Relaxed surfaces of Be4BO4N (R3m)

Miller indices refer to the conventional cell with roughly a = 2.6 Å, c = 32.6 Å. A slab's termination, or an adsorbate's site, needn't be the most stable one. Unless it was free, the lattice is the bulk crystal's, which may come from another functional.

A (11-20) slab (8 B, 32 Be, 8 N and 32 O atoms), relaxed in r2SCAN:
80
Lattice="4.5819 0 0 1.5273 10.9392 0 0 0 22.6788" pbc="T T F"
O 4.614 10.317 6.639
O 4.561 1.597 6.683
O 4.578 5.863 6.746
O 3.084 8.082 6.654
Be 4.422 0.097 6.836
Be 3.187 6.577 6.824
Be 4.416 8.827 6.814
Be 3.228 2.33 6.889
N 3.117 3.92 6.877
B 4.396 4.501 7.088
Be 2.274 8.709 7.913
O 2.295 10.349 7.949
Be 3.814 10.932 7.917
O 2.299 1.616 7.98
Be 0.78 2.186 7.95
O 2.3 5.992 8.023
Be 5.373 6.533 7.984
O 5.332 8.152 7.955
N 0.786 3.935 8.08
B 2.3 4.36 8.063
O 4.593 1.614 9.338
O 3.043 8.176 9.325
Be 4.575 8.736 9.334
O 4.583 10.362 9.316
Be 1.536 10.926 9.335
Be 3.061 2.188 9.359
N 3.055 3.95 9.41
B 4.583 4.359 9.415
O 4.591 5.99 9.358
Be 3.058 6.55 9.363
O 2.297 1.615 10.673
Be 0.767 2.185 10.668
N 0.769 3.944 10.689
B 2.298 4.365 10.691
O 2.292 5.996 10.682
Be 5.348 6.548 10.674
O 5.338 8.177 10.667
Be 2.289 8.737 10.662
O 2.295 10.363 10.667
Be 3.828 10.928 10.66
O 4.588 1.615 12.005
Be 3.058 2.185 12.011
N 3.06 3.944 11.99
B 4.589 4.365 11.988
O 4.583 5.996 11.997
Be 3.057 6.548 12.005
O 3.047 8.177 12.012
Be 4.58 8.737 12.017
O 4.586 10.363 12.011
Be 1.537 10.928 12.019
O 2.302 1.614 13.341
Be 0.77 2.188 13.32
N 0.764 3.95 13.269
B 2.292 4.359 13.264
O 2.3 5.99 13.321
Be 5.349 6.55 13.316
Be 2.284 8.736 13.344
Be 3.827 10.926 13.343
O 5.334 8.176 13.354
O 2.292 10.362 13.362
N 3.076 3.935 14.598
B 4.591 4.36 14.616
O 4.59 1.616 14.699
Be 3.071 2.186 14.728
O 4.591 5.992 14.656
Be 3.082 6.533 14.695
O 3.041 8.152 14.724
O 4.586 10.349 14.73
Be 4.565 8.709 14.766
Be 6.105 10.932 14.762
B 2.105 4.501 15.591
Be 2.131 0.097 15.842
Be 0.937 2.33 15.79
N 0.826 3.92 15.802
O 2.287 5.863 15.932
Be 5.478 6.577 15.854
Be 2.125 8.827 15.864
O 2.27 1.597 15.996
O 5.374 8.082 16.025
O 2.323 10.317 16.039
